Relaxed point defects in Sr3Zr2S2O5 (Cmc21)

Each is one defect in a periodic cell, named by the atoms that it adds and removes. Nearby atoms may have rearranged, and its site needn't be the most stable one. Unless it was free, the lattice is the bulk crystal's, which may come from another functional.

O in place of one Zr atom (O41S16Sr24Zr15, charge +1, atomic moments summing to 0.7 μB), relaxed in r2SCAN:
96
Lattice="0 0 -11.7438 0 -11.7277 -5.8719 -11.9181 -2.9319 -5.8719" pbc="T T T"
O -9.829 -11.505 -20.994
Sr -11.416 -12.481 -19.186
Sr -7.794 -13.249 -19.067
O -7.231 -9.731 -18.551
S -6.241 -10.805 -18.085
O -9.955 -6.178 -17.944
O -9.577 -12.07 -17.708
O -2.113 -11.901 -17.463
O -10.325 -8.906 -17.248
S -5.07 -10.226 -16.508
Sr -8.446 -10.235 -16.283
Zr -9.872 -13.249 -16.152
S -7.194 -13.152 -16.11
Zr -1.994 -10.293 -16.112
S -7.346 -7.379 -16.098
Zr -9.976 -7.29 -16.149
Sr -4.327 -7.22 -16.072
Sr -7.779 -4.41 -16.102
O -0.053 -10.28 -15.88
O -9.861 -5.505 -14.965
O -10.086 -11.522 -14.887
O -2.594 -8.711 -14.926
O -2.485 -11.616 -14.615
O -2.446 -5.616 -14.455
O -9.903 -8.552 -14.432
O -9.824 -2.593 -14.349
O -0.288 -7.263 -13.727
Sr -11.859 -13.255 -13.349
S -7.336 -10.29 -13.29
Sr -7.882 -7.367 -13.278
Zr -2.189 -7.344 -13.298
Zr -9.985 -4.321 -13.252
Sr -7.746 -13.217 -13.207
Zr -9.915 -10.277 -13.2
Sr -4.291 -10.258 -13.24
Sr -4.355 -4.435 -13.242
S -4.647 -1.473 -13.189
Zr -2.029 -1.536 -13.235
S -4.881 -7.351 -13.059
S -7.355 -4.441 -13.134
Sr -0.009 -4.827 -13.041
O -10.129 -6.163 -12.08
O -10.014 -12.028 -12.042
O -1.999 -8.977 -11.978
O -1.953 -3.181 -11.992
O -1.953 -6.082 -11.57
O -2.131 -12.001 -11.536
O -9.892 -9.062 -11.466
O -9.937 -3.284 -11.43
Zr -2.029 -10.281 -10.397
Zr -10.021 -7.226 -10.409
Zr -9.847 -13.186 -10.282
S -7.259 -13.209 -10.262
O -0.002 -10.36 -10.256
Sr -11.843 -10.302 -10.312
Sr -7.838 -10.317 -10.281
S -4.707 -10.246 -10.264
S -7.285 -7.332 -10.275
S -4.746 -4.446 -10.316
Zr -2.136 -4.391 -10.3
Sr -0.043 -1.525 -10.26
Sr -4.05 -7.352 -10.208
Sr -7.808 -4.316 -10.21
Sr -4.17 -1.482 -10.201
Sr -0.137 -7.294 -10.148
O -0.107 -4.165 -10.034
O -8.438 -8.138 -9.267
O -9.904 -5.606 -9.146
O -2.073 -8.672 -8.973
O -2.289 -2.77 -9.007
O -2.006 -11.575 -8.692
O -2.128 -5.737 -8.665
O -9.732 -2.711 -8.526
O -0.103 -1.47 -7.615
Sr -3.653 -10.252 -7.496
Sr -0.132 -4.396 -7.488
O -0.045 -7.175 -7.381
Sr -4.2 -4.382 -7.374
Zr -2.123 -1.461 -7.358
S -4.67 -7.4 -7.287
Zr -2.063 -7.321 -7.269
Zr -9.889 -4.439 -7.33
S -7.254 -4.418 -7.298
S -4.762 -1.493 -7.267
Sr -7.61 -7.262 -7.183
O -1.904 -9.045 -6.079
O -1.954 -3.188 -6.096
O -2.077 -6.096 -5.621
O -9.956 -3.257 -5.601
S -4.721 -4.335 -4.468
Zr -2.101 -4.412 -4.353
Sr -4.197 -1.44 -4.386
Sr -0.103 -1.354 -4.328
O 0 -4.701 -4.036
O -2.063 -2.68 -3.226
O -0.002 -1.322 -1.582

O in place of one Zr atom (O41S16Sr24Zr15, charge -1, atomic moments summing to 0.7 μB), loosely relaxed in r2SCAN:
96
Lattice="0 0 -11.7438 0 -11.7277 -5.8719 -11.9181 -2.9319 -5.8719" pbc="T T T"
O -10.002 -11.568 -20.984
Sr -11.503 -12.684 -19.235
Sr -7.794 -13.162 -19.029
Sr -11.605 -7.853 -19.009
O -7.215 -10.724 -18.694
S -6.265 -9.633 -18.181
O -9.964 -6.161 -17.907
O -9.807 -12.03 -17.651
O -2.259 -11.901 -17.472
O -10.178 -8.925 -17.199
S -5.149 -10.216 -16.559
Sr -11.91 -10.486 -16.447
Sr -8.382 -10.349 -16.253
Zr -1.967 -10.302 -16.16
S -7.303 -7.375 -16.182
Sr -11.884 -4.463 -16.2
Zr -9.87 -13.305 -16.141
S -7.26 -13.191 -16.089
Zr -9.935 -7.312 -16.084
Sr -4.178 -7.227 -16.134
Sr -7.746 -4.377 -16.129
O -0.039 -10.539 -16.003
O -2.307 -8.624 -14.988
O -9.822 -5.476 -14.984
O -10.123 -11.506 -14.869
O -2.556 -11.523 -14.598
O -2.224 -5.619 -14.487
O -9.85 -8.505 -14.357
O -9.792 -2.594 -14.343
Sr -11.883 -13.188 -13.386
O -0.199 -7.344 -13.428
S -7.323 -10.316 -13.265
Zr -2.143 -7.334 -13.278
Sr -7.763 -13.23 -13.177
Zr -9.899 -10.272 -13.166
Sr -4.299 -10.279 -13.165
Sr -7.788 -7.363 -13.191
S -4.786 -7.35 -13.203
Zr -9.903 -4.365 -13.248
S -7.272 -4.383 -13.197
Sr -4.254 -4.403 -13.226
Zr -2.034 -1.552 -13.241
S -4.684 -1.438 -13.237
O -9.986 -12.063 -12.06
O -9.95 -6.127 -12.097
O -2.028 -9.021 -11.989
O -2.034 -3.204 -12.018
O -2.179 -11.995 -11.562
O -2.002 -6.117 -11.509
O -9.824 -9.079 -11.45
O -9.881 -3.287 -11.42
Zr -2.052 -10.312 -10.39
Zr -9.825 -13.214 -10.305
O -0.024 -10.411 -10.294
Zr -9.872 -7.278 -10.286
S -7.229 -7.287 -10.277
Sr -4.187 -7.322 -10.281
Sr -7.728 -4.394 -10.274
S -4.688 -4.394 -10.306
Zr -2.066 -4.407 -10.295
Sr -4.197 -1.476 -10.276
S -7.263 -13.107 -10.241
S -4.702 -10.229 -10.224
Sr -11.81 -10.143 -10.16
Sr -8.04 -10.177 -9.982
O -0.064 -4.156 -10.015
O -9.959 -5.531 -9.12
O -2.21 -2.65 -9.107
O -1.985 -8.646 -8.99
O -1.992 -11.578 -8.683
O -9.676 -8.42 -8.677
O -2.133 -5.627 -8.565
O -9.839 -2.657 -8.443
Sr -3.66 -10.315 -7.472
O -0.074 -1.408 -7.477
Sr -7.921 -7.257 -7.359
Sr -4.196 -4.4 -7.365
Zr -2.127 -1.452 -7.428
S -4.662 -7.377 -7.336
Zr -2.015 -7.303 -7.334
S -7.274 -4.451 -7.336
Zr -9.91 -4.409 -7.33
Sr -0.03 -4.425 -7.34
S -4.773 -1.509 -7.314
O -0.024 -7.123 -7.177
O -2.051 -3.159 -6.171
O -1.966 -9.057 -6.104
O -2.186 -6.1 -5.627
O -9.805 -3.293 -5.562
Sr -0.086 -1.454 -4.499
O -0.032 -4.503 -4.444
Zr -2.082 -4.391 -4.418
S -4.72 -4.341 -4.43
Sr -4.221 -1.431 -4.416
O -2.061 -2.657 -3.249
O -0.031 -1.271 -1.339

O in place of one Zr atom (O41S16Sr24Zr15, charge -3, atomic moments summing to 0.7 μB), loosely relaxed in r2SCAN:
96
Lattice="0 0 -11.7438 0 -11.7277 -5.8719 -11.9181 -2.9319 -5.8719" pbc="T T T"
O -10.178 -11.585 -21.029
Sr -11.635 -12.703 -19.284
O -7.637 -10.808 -19.065
Sr -7.873 -13.206 -19.047
Sr -11.631 -7.803 -18.944
O -9.982 -6.125 -17.89
O -9.896 -12.08 -17.691
O -2.229 -11.988 -17.411
O -10.041 -8.911 -17.202
Sr -11.796 -10.455 -16.482
Sr -8.092 -10.329 -16.448
O -0.05 -10.602 -16.251
S -4.704 -10.24 -16.167
S -7.29 -7.357 -16.187
Sr -4.21 -7.334 -16.161
Zr -9.881 -13.265 -16.132
S -7.262 -13.195 -16.117
Zr -2.047 -10.294 -16.125
Zr -9.892 -7.314 -16.066
Sr -7.763 -4.384 -16.14
O -2.007 -8.563 -14.957
O -9.864 -5.457 -14.984
O -10.009 -11.442 -14.935
O -2.146 -11.462 -14.4
O -2.074 -5.594 -14.439
O -9.895 -2.614 -14.356
O -9.87 -8.444 -14.315
Sr -7.765 -13.183 -13.185
Zr -9.878 -10.255 -13.21
S -7.317 -10.282 -13.234
Sr -4.273 -10.27 -13.211
Sr -7.749 -7.354 -13.198
S -4.731 -7.332 -13.212
Zr -2.095 -7.322 -13.227
O -0.152 -7.308 -13.184
Zr -9.906 -4.378 -13.229
S -7.259 -4.388 -13.214
Sr -4.202 -4.41 -13.205
S -4.713 -1.482 -13.219
Zr -2.062 -1.538 -13.219
O -9.94 -12.066 -12.11
O -9.829 -6.147 -12.119
O -2.055 -9.056 -11.97
O -2.023 -3.22 -12.013
O -2.157 -12.042 -11.455
O -9.876 -9.076 -11.456
O -2.061 -6.118 -11.447
O -9.853 -3.284 -11.406
Sr -0.002 -1.517 -10.373
Zr -9.909 -13.217 -10.349
Zr -2.072 -10.3 -10.319
Zr -9.883 -7.273 -10.319
S -7.243 -7.293 -10.287
Sr -4.184 -7.341 -10.262
Sr -7.742 -4.399 -10.286
S -4.693 -4.392 -10.281
Zr -2.06 -4.401 -10.256
Sr -4.224 -1.445 -10.276
S -7.31 -13.116 -10.233
O -0.034 -10.422 -10.194
S -4.7 -10.249 -10.208
Sr -11.902 -10.093 -10.166
O -0.05 -4.224 -10.076
Sr -8.167 -10.187 -9.909
O -9.914 -5.524 -9.123
O -2.156 -2.616 -9.095
O -1.998 -8.6 -9.006
O -9.797 -8.405 -8.7
O -2.057 -11.537 -8.587
O -2.131 -5.575 -8.506
O -9.845 -2.629 -8.422
Sr -0.019 -10.273 -7.419
S -6.535 -9.666 -7.405
Sr -7.992 -7.22 -7.38
Zr -2.09 -1.453 -7.361
Sr -3.799 -10.335 -7.292
S -4.671 -7.387 -7.342
Zr -2.022 -7.313 -7.332
Zr -9.907 -4.385 -7.337
S -7.261 -4.409 -7.345
Sr -4.207 -4.408 -7.33
Sr -0.021 -4.397 -7.316
O -0.048 -1.592 -7.256
S -4.731 -1.468 -7.327
O -0.019 -7.166 -7.213
O -2.156 -3.218 -6.166
O -1.965 -9.051 -6.104
O -2.165 -6.134 -5.581
O -9.794 -3.311 -5.574
O -0.045 -4.373 -4.563
S -4.724 -4.39 -4.386
Zr -2.097 -4.383 -4.417
Sr -4.235 -1.451 -4.392
Sr -0.069 -1.434 -4.443
O -2.09 -2.65 -3.243
O -0.035 -1.288 -1.403

O in place of one Zr atom (O41S16Sr24Zr15, charge -5, atomic moments summing to 0.7 μB), loosely relaxed in r2SCAN:
96
Lattice="0 0 -11.7438 0 -11.7277 -5.8719 -11.9181 -2.9319 -5.8719" pbc="T T T"
Zr -10.15 -13.223 -22.052
O -11.893 -12.338 -21.184
O -9.352 -11.637 -21.003
Sr -7.999 -12.904 -19.184
S -6.996 -10.193 -19.038
Sr -11.83 -13.008 -18.915
Sr -11.769 -7.623 -18.76
O -9.945 -6.082 -17.823
O -9.892 -12.052 -17.697
O -2.313 -12.02 -17.378
O -9.864 -8.878 -17.168
O -0.016 -11.054 -17.008
Sr -11.671 -10.369 -16.431
Sr -7.874 -10.257 -16.267
Sr -11.913 -4.55 -16.285
Zr -9.803 -13.194 -16.119
S -7.231 -13.189 -16.12
S -4.688 -10.237 -16.149
Zr -1.709 -10.222 -16.132
Sr -4.169 -7.361 -16.116
S -7.223 -7.28 -16.076
Sr -7.718 -4.354 -16.141
Zr -9.824 -7.307 -16.005
O -9.881 -5.45 -14.956
O -9.878 -11.416 -14.9
O -2.382 -8.572 -14.814
O -1.885 -11.474 -14.424
O -1.966 -5.548 -14.396
O -10.043 -2.641 -14.385
O -9.798 -8.397 -14.252
Sr -11.905 -13.089 -13.383
Sr -4.084 -10.169 -13.299
O -11.898 -10.084 -13.314
S -7.247 -10.251 -13.207
Zr -2.075 -7.326 -13.216
Zr -9.871 -4.358 -13.195
Sr -4.134 -4.36 -13.18
S -7.26 -4.251 -13.213
S -4.69 -1.499 -13.247
Zr -2.057 -1.462 -13.158
Sr -7.806 -13.205 -13.147
Zr -9.866 -10.22 -13.128
Sr -11.903 -7.305 -13.119
Sr -7.695 -7.289 -13.138
O -0.128 -7.313 -13.067
S -4.742 -7.23 -13.116
O -9.959 -11.989 -12.057
O -9.699 -6.122 -12.095
O -1.965 -3.192 -11.969
O -2.085 -9.033 -11.943
O -2.033 -11.968 -11.472
O -9.813 -9.03 -11.398
O -2.08 -6.078 -11.423
O -9.893 -3.219 -11.412
O -11.903 -7.072 -10.499
S -7.191 -13.194 -10.301
S -4.638 -10.247 -10.278
Zr -9.821 -7.18 -10.258
Sr -7.709 -4.362 -10.284
Sr -4.186 -1.388 -10.284
O -0.002 -10.291 -10.209
Sr -7.616 -10.235 -10.196
Zr -2.059 -10.234 -10.249
S -7.198 -7.284 -10.197
Sr -4.116 -7.307 -10.212
Zr -2.054 -4.408 -10.198
S -4.673 -4.35 -10.248
O -0.007 -4.348 -10.138
Sr -11.288 -10.077 -9.57
O -9.8 -5.414 -9.173
O -2.048 -2.613 -9.072
O -2.027 -8.536 -9.017
O -9.986 -8.219 -8.582
O -2.049 -11.468 -8.544
O -2.143 -5.527 -8.467
O -9.847 -2.609 -8.432
S -7.208 -4.479 -7.358
O -11.91 -4.377 -7.386
Sr -4.036 -10.292 -7.25
Sr -7.955 -7.49 -7.262
S -4.637 -7.335 -7.299
Zr -1.995 -7.29 -7.267
Zr -9.843 -4.373 -7.301
Sr -4.186 -4.383 -7.283
S -4.669 -1.39 -7.34
Zr -2.019 -1.448 -7.333
O 0 -1.674 -7.126
O -1.971 -9.03 -6.117
O -2.2 -3.181 -6.138
O -2.075 -6.066 -5.594
O -9.583 -3.253 -5.607
Zr -2.004 -4.366 -4.38
Sr -4.125 -1.464 -4.403
S -4.669 -4.408 -4.35
Sr -0.02 -1.41 -4.333
O -2.1 -2.625 -3.225

S in place of one Sr atom (O40S17Sr23Zr16, charge +2), relaxed in r2SCAN:
96
Lattice="0 0 -11.7438 0 -11.7277 -5.8719 -11.9181 -2.9319 -5.8719" pbc="T T T"
O -10.25 -11.619 -20.669
Sr -11.895 -13.169 -19.215
Sr -11.907 -7.395 -19.161
S -7.285 -10.353 -19.132
Zr -9.849 -10.272 -19.148
Sr -7.686 -13.239 -19.049
O -10 -11.901 -17.77
O -10.054 -6.049 -17.787
O -2.201 -11.958 -17.389
O -9.821 -9.026 -17.392
Sr -11.862 -10.259 -16.283
S -7.219 -13.193 -16.161
O -0.012 -10.612 -16.158
Zr -2.074 -10.28 -16.164
Sr -7.758 -10.227 -16.211
Zr -9.859 -7.365 -16.15
S -7.247 -7.281 -16.188
Sr -7.774 -4.408 -16.15
Zr -9.803 -13.19 -16.141
S -4.694 -10.198 -16.092
Sr -4.208 -7.268 -16.113
O -11.905 -7.568 -15.954
O -11.887 -13.029 -15.865
O -1.926 -8.6 -14.881
O -9.934 -5.635 -14.902
O -9.547 -11.502 -14.825
O -2.163 -5.655 -14.463
O -9.582 -2.683 -14.512
O -2.128 -11.453 -14.428
O -9.609 -8.616 -14.436
Sr -7.833 -13.28 -13.278
O -11.891 -4.106 -13.266
Zr -9.999 -10.277 -13.22
Sr -4.001 -10.288 -13.217
Sr -11.916 -7.428 -13.243
S -4.684 -7.412 -13.184
Sr -7.713 -7.315 -13.249
Zr -2.06 -7.322 -13.189
Zr -9.859 -4.382 -13.248
S -7.241 -4.443 -13.21
Sr -4.215 -4.436 -13.232
S -4.677 -1.519 -13.229
Zr -2.056 -1.483 -13.207
O -0.03 -7.127 -13.144
S -7.186 -10.352 -12.689
O -10.1 -11.924 -11.952
O -1.99 -9.062 -11.969
O -1.874 -3.162 -11.954
O -10.035 -6.016 -11.932
O -10.255 -8.915 -11.657
O -2.085 -11.905 -11.482
O -2.115 -6.124 -11.463
O -9.852 -3.112 -11.507
S -7.018 -10.603 -10.626
Sr -11.854 -4.587 -10.421
Sr -0.014 -1.534 -10.392
Zr -9.959 -13.175 -10.286
S -7.164 -12.675 -10.347
S -5.024 -10.244 -10.273
Zr -9.861 -7.406 -10.298
S -7.308 -7.376 -10.341
Sr -7.745 -4.424 -10.291
Zr -2.046 -4.428 -10.256
S -4.662 -4.332 -10.297
Sr -4.207 -1.421 -10.265
Zr -1.898 -10.249 -10.243
Sr -4.265 -7.247 -10.248
O -2.39 -8.609 -9.08
O -9.908 -5.631 -9.031
O -1.96 -2.667 -9.049
O -2.228 -11.477 -8.599
O -9.889 -8.553 -8.565
O -9.827 -2.684 -8.565
O -2.202 -5.594 -8.522
O -0.049 -7.356 -7.759
Sr -7.722 -7.418 -7.397
Zr -2.112 -7.343 -7.394
S -7.259 -4.46 -7.354
Zr -9.866 -4.414 -7.372
Sr -4.253 -4.41 -7.359
Zr -2.015 -1.452 -7.381
Sr -0.006 -10.352 -7.328
Sr -4.195 -10.285 -7.293
S -4.701 -7.35 -7.277
S -4.657 -1.462 -7.289
O -1.921 -9.014 -6.101
O -1.85 -3.097 -6.072
O -1.96 -6.087 -5.681
O -9.602 -3.074 -5.672
Zr -2.041 -4.405 -4.412
S -4.673 -4.3 -4.437
Sr -3.968 -1.451 -4.377
Sr -0.056 -7.267 -4.339
O -0.022 -4.402 -4.193
O -2.001 -2.669 -3.171
O -0.005 -1.218 -1.383

S in place of one Sr atom (O40S17Sr23Zr16, charge -2), loosely relaxed in r2SCAN:
96
Lattice="0 0 -11.7438 0 -11.7277 -5.8719 -11.9181 -2.9319 -5.8719" pbc="T T T"
O -11.875 -13.754 -22.547
O -9.811 -11.522 -20.762
Sr -7.849 -13.171 -19.13
S -7.28 -10.291 -19.095
Zr -9.969 -10.233 -19.091
Sr -11.895 -7.278 -19.075
Sr -11.906 -13.431 -18.853
O -11.875 -9.733 -18.518
O -9.983 -11.952 -17.881
O -9.92 -6.102 -17.88
O -2.239 -12.024 -17.388
O -9.601 -9.01 -17.346
Sr -11.871 -4.466 -16.279
S -7.261 -13.178 -16.183
Zr -1.922 -10.327 -16.24
S -4.625 -10.243 -16.157
O -11.909 -7.427 -16.19
Sr -4.257 -7.292 -16.159
Sr -7.708 -4.351 -16.175
Zr -9.849 -13.149 -16.135
Sr -11.888 -10.168 -16.056
Sr -7.688 -10.224 -16.142
Zr -9.827 -7.358 -16.143
S -7.22 -7.256 -16.09
S -0.553 -8.334 -15.153
O -9.861 -11.431 -14.965
O -2.3 -8.469 -15.01
O -9.913 -5.58 -14.976
O -1.933 -11.43 -14.462
O -9.982 -2.684 -14.47
O -9.851 -8.515 -14.428
O -2.051 -5.512 -14.365
O -11.914 -10.16 -13.371
Sr -11.895 -13.235 -13.278
Sr -4.098 -10.232 -13.256
S -4.704 -1.502 -13.263
Sr -7.743 -13.227 -13.185
Zr -9.88 -10.263 -13.156
S -7.23 -10.298 -13.217
Sr -11.907 -7.359 -13.161
S -4.627 -7.331 -13.198
Zr -9.85 -4.434 -13.242
S -7.254 -4.382 -13.232
Sr -4.173 -4.421 -13.182
Zr -2.081 -1.473 -13.239
Sr -7.737 -7.371 -13.148
Zr -1.924 -7.243 -13.143
O -11.914 -4.466 -13.102
O -9.862 -12.017 -12.065
O -1.939 -9.027 -12.057
O -9.802 -6.107 -12.02
O -1.995 -3.183 -12.027
O -2.012 -11.916 -11.555
O -9.707 -8.95 -11.58
O -9.897 -3.126 -11.551
O -2.246 -6.095 -11.451
Zr -9.969 -13.182 -10.311
S -7.277 -13.166 -10.274
Sr -7.76 -10.261 -10.27
S -4.655 -10.238 -10.312
Zr -2.061 -10.213 -10.259
Zr -9.884 -7.366 -10.269
Sr -4.207 -7.287 -10.26
Sr -11.907 -4.431 -10.31
Sr -7.776 -4.406 -10.3
Zr -2.065 -4.398 -10.256
Sr -4.213 -1.428 -10.318
O 0.001 -10.305 -10.223
S -7.241 -7.314 -10.222
S -4.688 -4.333 -10.238
O -2.046 -8.478 -9.12
O -9.882 -5.571 -9.098
O -1.983 -2.625 -9.12
O -2.087 -11.443 -8.568
O -9.821 -2.656 -8.57
O -9.865 -8.482 -8.524
O -2.063 -5.568 -8.549
S -4.672 -7.368 -7.35
S -7.203 -4.456 -7.389
S -4.653 -1.451 -7.378
Zr -2.051 -1.493 -7.365
Sr -4.197 -10.295 -7.329
Sr -7.756 -7.383 -7.298
Zr -2.02 -7.345 -7.279
Zr -9.817 -4.388 -7.344
Sr -4.145 -4.439 -7.292
O -11.913 -4.287 -7.317
O -2.037 -9.126 -6.236
O -2.106 -3.171 -6.158
O -2.213 -6.026 -5.701
O -9.623 -3.211 -5.663
O 0.001 -4.197 -4.524
S -4.668 -4.357 -4.367
Zr -2.025 -4.441 -4.393
Sr -4.158 -1.463 -4.434
O -2.028 -2.622 -3.241

S in place of one Sr atom (O40S17Sr23Zr16, charge -4), loosely relaxed in r2SCAN:
96
Lattice="0 0 -11.7438 0 -11.7277 -5.8719 -11.9181 -2.9319 -5.8719" pbc="T T T"
O -9.747 -11.604 -20.67
Sr -11.91 -13.223 -19.14
Sr -7.786 -13.164 -19.122
Zr -9.893 -10.255 -19.136
S -7.251 -10.254 -19.072
O -9.929 -11.996 -17.852
O -9.873 -6.141 -17.856
O -2.036 -12.006 -17.331
O -9.808 -9.088 -17.326
S -7.22 -13.24 -16.197
S -4.669 -10.271 -16.203
Zr -2.03 -10.212 -16.16
Zr -9.861 -7.371 -16.163
Sr -4.309 -7.29 -16.152
Zr -9.845 -13.137 -16.112
Sr -7.739 -10.286 -16.13
S -7.29 -7.32 -16.086
Sr -7.787 -4.368 -16.107
O -11.909 -13.104 -15.985
O -0.003 -10.465 -15.979
O -9.662 -11.497 -14.909
O -9.986 -5.656 -14.89
O -2.203 -8.662 -14.806
O -2.138 -11.502 -14.415
O -9.993 -8.565 -14.411
O -2.097 -5.588 -14.382
O -9.777 -2.714 -14.417
Sr -11.916 -13.185 -13.267
Sr -7.791 -13.145 -13.251
S -7.185 -10.331 -13.282
Sr -4.155 -10.234 -13.276
Zr -2.031 -7.329 -13.255
S -4.676 -7.313 -13.166
Zr -9.855 -4.371 -13.17
S -7.274 -4.449 -13.153
Sr -4.147 -4.374 -13.229
Sr -0.005 -4.423 -13.199
Zr -2.077 -1.495 -13.243
S -4.704 -1.417 -13.163
Zr -10.021 -10.193 -13.081
Sr -7.766 -7.447 -13.094
O -0.003 -7.241 -13.038
O -9.873 -12.013 -12.007
O -1.959 -9.065 -11.985
O -10.032 -6.114 -11.956
O -2.071 -3.205 -11.982
O -9.196 -8.923 -11.618
O -1.988 -11.99 -11.454
O -2.121 -6.152 -11.452
O -9.924 -3.19 -11.456
O -0.007 -4.456 -10.365
S -7.254 -13.189 -10.308
Zr -9.892 -13.145 -10.29
S -4.655 -10.315 -10.337
Sr -7.613 -10.225 -10.311
Zr -10.022 -7.474 -10.331
Sr -0.008 -7.358 -10.283
Zr -2.076 -4.439 -10.285
Sr -4.113 -1.443 -10.257
Sr 0 -1.396 -10.283
Zr -2.053 -10.202 -10.244
Sr -4.198 -7.339 -10.229
S -7.222 -7.248 -10.2
Sr -11.916 -4.446 -10.221
Sr -7.758 -4.418 -10.214
S -4.654 -4.375 -10.21
O -2.255 -8.565 -9.038
O -9.695 -5.602 -9.028
O -1.93 -2.72 -9.021
O -2.046 -11.474 -8.528
O -9.832 -8.518 -8.515
O -1.941 -5.632 -8.533
O -9.864 -2.68 -8.527
O -0.003 -7.804 -7.845
Sr -0.005 -4.108 -7.626
Sr -4.12 -10.209 -7.38
S -4.72 -7.4 -7.376
Sr -7.759 -7.311 -7.362
Zr -9.844 -4.43 -7.365
O 0 -1.339 -7.409
S -7.23 -4.357 -7.269
S -4.641 -1.516 -7.314
Zr -2.065 -1.435 -7.301
Zr -1.904 -7.261 -7.196
Sr -4.162 -4.506 -7.202
O -2.033 -9.085 -6.135
O -1.907 -3.181 -6.081
O -2.729 -5.988 -5.728
O -9.892 -3.206 -5.587
S -0.004 -6.242 -5.493
Zr -1.903 -4.541 -4.45
Sr -4.163 -1.513 -4.365
S -4.742 -4.332 -4.305
O -0.004 -3.917 -3.879
O -2.231 -2.673 -3.155
O -0.004 -1.523 -1.513

S in place of one Sr atom (O40S17Sr23Zr16, charge +1, atomic moments summing to 0.7 μB), loosely relaxed in r2SCAN:
96
Lattice="0 0 -11.7438 0 -11.7277 -5.8719 -11.9181 -2.9319 -5.8719" pbc="T T T"
O -10.263 -11.617 -20.677
Sr -11.899 -13.196 -19.192
Sr -11.911 -7.389 -19.156
Zr -9.857 -10.273 -19.144
S -7.294 -10.343 -19.126
Sr -7.707 -13.228 -19.045
O -9.985 -11.921 -17.799
O -10.021 -6.083 -17.806
O -2.2 -11.979 -17.36
O -9.827 -9.045 -17.379
S -7.236 -13.186 -16.151
Sr -11.911 -10.302 -16.237
Zr -2.082 -10.278 -16.159
Sr -7.785 -10.238 -16.203
S -7.236 -7.294 -16.193
Zr -9.849 -13.191 -16.145
O -0.028 -10.613 -16.138
S -4.705 -10.198 -16.099
Zr -9.861 -7.378 -16.149
Sr -4.185 -7.267 -16.117
Sr -7.784 -4.413 -16.142
O -11.897 -13.076 -15.904
O -11.906 -7.541 -15.945
O -9.63 -11.489 -14.856
O -1.948 -8.57 -14.911
O -9.891 -5.633 -14.922
O -9.594 -2.682 -14.506
O -2.148 -11.435 -14.408
O -9.592 -8.609 -14.432
O -2.153 -5.631 -14.45
O -11.89 -4.149 -13.352
Sr -7.843 -13.287 -13.276
Zr -9.859 -4.39 -13.252
Zr -9.978 -10.272 -13.205
Sr -4.045 -10.279 -13.19
Sr -11.909 -7.441 -13.223
S -4.676 -7.399 -13.199
Sr -7.704 -7.316 -13.241
Zr -2.051 -7.324 -13.189
O -0.027 -7.102 -13.167
S -7.237 -4.433 -13.208
Sr -4.197 -4.437 -13.218
S -4.676 -1.521 -13.228
Zr -2.055 -1.476 -13.198
S -7.228 -10.364 -12.706
O -10.103 -11.955 -11.979
O -1.924 -9.063 -12.004
O -1.892 -3.184 -11.968
O -10.035 -6.019 -11.944
O -10.231 -8.909 -11.643
O -1.986 -11.95 -11.481
O -2.115 -6.129 -11.455
O -9.882 -3.123 -11.521
S -7.292 -10.647 -10.661
S -7.217 -12.688 -10.356
Sr -11.873 -4.549 -10.402
Sr -0.01 -1.523 -10.366
Zr -9.973 -13.177 -10.287
Zr -1.988 -10.252 -10.255
S -4.658 -10.235 -10.271
Zr -9.854 -7.393 -10.29
S -7.306 -7.356 -10.337
Sr -4.246 -7.297 -10.255
Sr -7.751 -4.413 -10.287
S -4.669 -4.353 -10.291
Sr -4.211 -1.435 -10.259
Zr -2.053 -4.424 -10.249
O -2.171 -8.504 -9.102
O -1.997 -2.646 -9.077
O -9.907 -5.618 -9.039
O -9.888 -8.541 -8.559
O -9.826 -2.692 -8.56
O -2.128 -11.464 -8.545
O -2.194 -5.557 -8.496
O -0.029 -7.264 -7.691
Sr -0.031 -10.352 -7.374
Sr -7.721 -7.418 -7.403
Zr -2.089 -7.332 -7.388
Zr -9.869 -4.42 -7.359
Sr -4.236 -4.402 -7.359
Zr -2.02 -1.451 -7.383
Sr -4.224 -10.306 -7.33
S -4.679 -7.36 -7.293
S -7.255 -4.462 -7.341
S -4.66 -1.461 -7.29
O -11.917 -4.184 -7.23
O -1.931 -9.022 -6.109
O -1.863 -3.115 -6.092
O -9.636 -3.108 -5.652
O -1.974 -6.085 -5.649
Zr -2.045 -4.391 -4.407
S -4.679 -4.297 -4.429
Sr -3.999 -1.419 -4.386
Sr -0.058 -7.244 -4.332
O -0.023 -4.398 -4.2
O -2.007 -2.648 -3.178
